Relaxed structures: BaMgB2O5

In BaMgB2O5, every Mg atom was replaced by Ca or Cd. Each began in the structure of BaMgB2O5, and the atoms and the lattice relaxed within its symmetry.

BaMgB2O5 (C2), relaxed in SCAN+rVV10 (VASP):
{"group": "C2", "cell": {"a": 6.415, "b": 9.192, "c": 3.943, "beta": 97.86}, "sites": [["B", "4c", 0.1723, 0.6963, 0.3723], ["Ba", "2a", 0, 0.0026, 0], ["Mg", "2b", 0, 0.4057, 0.5], ["O", "2b", 0, 0.7653, 0.5], ["O", "4c", 0.1973, 0.282, 0.7839], ["O", "4c", 0.2049, 0.5512, 0.4115]]}

BaCaB2O5 (C2), unstable to distortion according to a learned potential, relaxed in PBEsol (our DFT code):
{"group": "C2", "cell": {"a": 6.814, "b": 9.311, "c": 3.783, "beta": 91.56}, "sites": [["B", "4c", 0.1727, 0.3011, 0.6428], ["Ba", "2a", 0, 0.0066, 0], ["Ca", "2b", 0, 0.614, 0.5], ["O", "2b", 0, 0.2325, 0.5], ["O", "4c", 0.2115, 0.7198, 0.1346], ["O", "4c", 0.2201, 0.4363, 0.5375]]}

BaCaB2O5 (C2), unstable to distortion according to a learned potential, relaxed in SCAN+rVV10 (VASP):
{"group": "C2", "cell": {"a": 6.917, "b": 9.298, "c": 3.676, "beta": 93.78}, "sites": [["B", "4c", 0.1729, 0.3007, 0.645], ["Ba", "2a", 0, 0.0065, 0], ["Ca", "2b", 0, 0.6174, 0.5], ["O", "2b", 0, 0.2319, 0.5], ["O", "4c", 0.2092, 0.7208, 0.1214], ["O", "4c", 0.2166, 0.4343, 0.5278]]}

BaCdB2O5 (C2), relaxed in PBEsol (our DFT code):
{"group": "C2", "cell": {"a": 6.608, "b": 9.376, "c": 3.987, "beta": 94.33}, "sites": [["B", "4c", 0.1741, 0.697, 0.3739], ["Ba", "2a", 0, 0.9972, 0], ["Cd", "2b", 0, 0.3983, 0.5], ["O", "2b", 0, 0.7605, 0.5], ["O", "4c", 0.2148, 0.2807, 0.8255], ["O", "4c", 0.2316, 0.5606, 0.4521]]}

BaCdB2O5 (C2), relaxed in r2SCAN+D3(BJ) (our DFT code):
{"group": "C2", "cell": {"a": 6.67, "b": 9.376, "c": 3.91, "beta": 93.24}, "sites": [["B", "4c", 0.1734, 0.6973, 0.3734], ["Ba", "2a", 0, 0.9983, 0], ["Cd", "2b", 0, 0.3957, 0.5], ["O", "2b", 0, 0.762, 0.5], ["O", "4c", 0.2134, 0.2792, 0.8299], ["O", "4c", 0.227, 0.5617, 0.4584]]}

BaCdB2O5 (C2), relaxed in SCAN+rVV10 (VASP):
{"group": "C2", "cell": {"a": 6.691, "b": 9.361, "c": 3.871, "beta": 92.92}, "sites": [["B", "4c", 0.1731, 0.6975, 0.3725], ["Ba", "2a", 0, 0.9987, 0], ["Cd", "2b", 0, 0.3942, 0.5], ["O", "2b", 0, 0.7625, 0.5], ["O", "4c", 0.2136, 0.279, 0.835], ["O", "4c", 0.2266, 0.562, 0.4608]]}

BaCdB2O5 (C2), held on the lattice of BaMgB2O5, relaxed in r2SCAN (our DFT code):
{"group": "C2", "cell": {"a": 6.406, "b": 9.219, "c": 4.035, "beta": 97.77}, "sites": [["B", "4c", 0.1662, 0.6971, 0.3609], ["Ba", "2a", 0, 0.0064, 0], ["Cd", "2b", 0, 0.3927, 0.5], ["O", "2b", 0, 0.7641, 0.5], ["O", "4c", 0.2263, 0.2785, 0.8428], ["O", "4c", 0.2267, 0.5591, 0.4361]]}

BaCdB2O5 (C2), held on the lattice of BaMgB2O5, relaxed in PBEsol (our DFT code):
{"group": "C2", "cell": {"a": 6.387, "b": 9.198, "c": 4.003, "beta": 97.62}, "sites": [["B", "4c", 0.1681, 0.6972, 0.3615], ["Ba", "2a", 0, 0.0048, 0], ["Cd", "2b", 0, 0.3939, 0.5], ["O", "2b", 0, 0.7643, 0.5], ["O", "4c", 0.2241, 0.2791, 0.8454], ["O", "4c", 0.2298, 0.5585, 0.4375]]}

BaCdB2O5 (C2), held on the lattice of BaMgB2O5, relaxed in SCAN+rVV10 (VASP):
{"group": "C2", "cell": {"a": 6.414, "b": 9.191, "c": 3.943, "beta": 97.86}, "sites": [["B", "4c", 0.1646, 0.6975, 0.3567], ["Ba", "2a", 0, 0.0072, 0], ["Cd", "2b", 0, 0.39, 0.5], ["O", "2b", 0, 0.7655, 0.5], ["O", "4c", 0.2243, 0.5592, 0.4341], ["O", "4c", 0.2277, 0.2782, 0.8534]]}
